Relaxed surfaces of Mo2B2Sn (I-4m2)

Miller indices refer to the conventional cell with roughly a = 3.1 Å, c = 25.6 Å. A slab's termination, or an adsorbate's site, needn't be the most stable one. Unless it was free, the lattice is the bulk crystal's, which may come from another functional.

A (001) slab (4 B, 4 Mo and 2 Sn atoms), relaxed in RPBE:
10
Lattice="3.1185 0 0 0 3.1185 0 0 0 25.4976" pbc="T T F"
Sn 0 0 7.165
Mo 1.559 1.559 9.415
B 0 0 10.085
B 1.559 0 11.099
Mo 0 1.559 11.877
Mo 1.559 0 13.62
B 0 1.559 14.398
B 0 0 15.413
Mo 1.559 1.559 16.083
Sn 0 0 18.333

A (001) slab with H added as an adsorbate (16 B, 1 H, 16 Mo and 8 Sn atoms), relaxed in RPBE with the first 20 atoms held:
41
Lattice="6.237 0 0 0 6.237 0 0 0 25.4976" pbc="T T F"
Sn 0 0 5.915
Sn 3.118 0 5.915
Sn 0 3.118 5.915
Sn 3.118 3.118 5.915
Mo 1.559 1.559 8.165
Mo 4.678 1.559 8.165
Mo 1.559 4.678 8.165
Mo 4.678 4.678 8.165
B 0 0 8.835
B 3.118 0 8.835
B 0 3.118 8.835
B 3.118 3.118 8.835
B 1.559 0 9.849
B 4.678 0 9.849
B 1.559 3.118 9.849
B 4.678 3.118 9.849
Mo 0 1.559 10.627
Mo 3.118 1.559 10.627
Mo 0 4.678 10.627
Mo 3.118 4.678 10.627
Mo 1.558 0 12.382
Mo 4.679 0 12.382
Mo 1.565 3.118 12.369
Mo 4.672 3.118 12.369
B 0 1.551 13.143
B 0 4.686 13.143
B 3.118 1.561 13.155
B 3.118 4.676 13.155
B 0 3.118 14.086
B 0 0 14.17
B 3.118 0 14.162
B 3.118 3.118 14.163
Mo 1.557 1.566 14.852
Mo 4.68 1.566 14.852
Mo 1.557 4.671 14.852
Mo 4.68 4.671 14.852
Sn 0 3.118 16.766
Sn 0 0 17.127
Sn 3.118 0 17.06
Sn 3.118 3.118 17.141
H 0 3.118 18.516

A (001) slab with H added as an adsorbate (16 B, 1 H, 16 Mo and 8 Sn atoms), relaxed in RPBE with the first 20 atoms held:
41
Lattice="6.237 0 0 0 6.237 0 0 0 25.4976" pbc="T T F"
Sn 0 0 5.915
Sn 3.118 0 5.915
Sn 0 3.118 5.915
Sn 3.118 3.118 5.915
Mo 1.559 1.559 8.165
Mo 4.678 1.559 8.165
Mo 1.559 4.678 8.165
Mo 4.678 4.678 8.165
B 0 0 8.835
B 3.118 0 8.835
B 0 3.118 8.835
B 3.118 3.118 8.835
B 1.559 0 9.849
B 4.678 0 9.849
B 1.559 3.118 9.849
B 4.678 3.118 9.849
Mo 0 1.559 10.627
Mo 3.118 1.559 10.627
Mo 0 4.678 10.627
Mo 3.118 4.678 10.627
Mo 4.678 0.001 12.371
Mo 1.559 3.119 12.373
Mo 4.678 3.118 12.371
Mo 1.559 6.236 12.373
B 0.001 4.678 13.146
B 3.117 4.678 13.146
B 3.122 1.559 13.151
B 6.233 1.559 13.151
B 3.121 3.12 14.16
B 6.234 3.12 14.16
B 3.121 6.236 14.16
B 6.234 6.236 14.16
Mo 1.559 1.559 14.838
Mo 4.678 1.559 14.844
Mo 1.559 4.678 14.85
Mo 4.678 4.678 14.834
H 1.559 1.559 16.615
Sn 3.164 3.163 17.079
Sn 6.192 3.163 17.079
Sn 3.164 6.192 17.079
Sn 6.192 6.192 17.079
